Relaxed structures: Cmcm SrSn(010) on R3m InSe(0001)

4 cells of SrSn(010) on 7 of InSe(0001), with [102] along [41-50]; the film is strained by +4.9% and +2.4% in the plane and −1.4% along its normal. The learned potential PET-MAD placed the film on the substrate, for up to three pairs of terminations. DFT then relaxed up to 6 Å on each side of the interface, with the rest of the substrate held and the rest of the film rigid, and the same atoms of each slab alone.

The strained slab of Cmcm SrSn(010) alone (16 Sn and 16 Sr atoms), relaxed in r2SCAN+rVV10:
32
Lattice="-2.011 10.4495 0 -8.044 -6.9663 0 0 0 22.4" pbc="T T F"
Sr -5.743 -2.755 6.717
Sr -4.235 1.598 6.718
Sr -9.262 3.34 6.717
Sr -2.726 5.951 6.717
Sn -2.474 -1.45 7.211
Sn -7.502 0.292 7.211
Sn -0.966 2.904 7.211
Sn -5.994 4.645 7.211
Sn -8.259 -1.884 9.136
Sn -1.723 0.728 9.136
Sn -6.751 2.47 9.135
Sn -5.242 6.824 9.136
Sr -6.5 -4.933 9.833
Sr -4.99 -0.58 9.832
Sr -3.483 3.774 9.832
Sr -1.975 8.128 9.832
Sr -8.26 -1.892 12.555
Sr -1.724 0.721 12.555
Sr -6.752 2.462 12.555
Sr -5.243 6.816 12.555
Sn -6.495 -4.933 13.238
Sn -4.987 -0.579 13.238
Sn -3.479 3.775 13.238
Sn -1.971 8.129 13.238
Sn -5.738 -2.758 15.182
Sn -4.23 1.595 15.182
Sn -9.257 3.337 15.182
Sn -2.721 5.949 15.182
Sr -2.473 -1.457 15.635
Sr -7.5 0.284 15.635
Sr -0.965 2.897 15.635
Sr -5.992 4.638 15.635
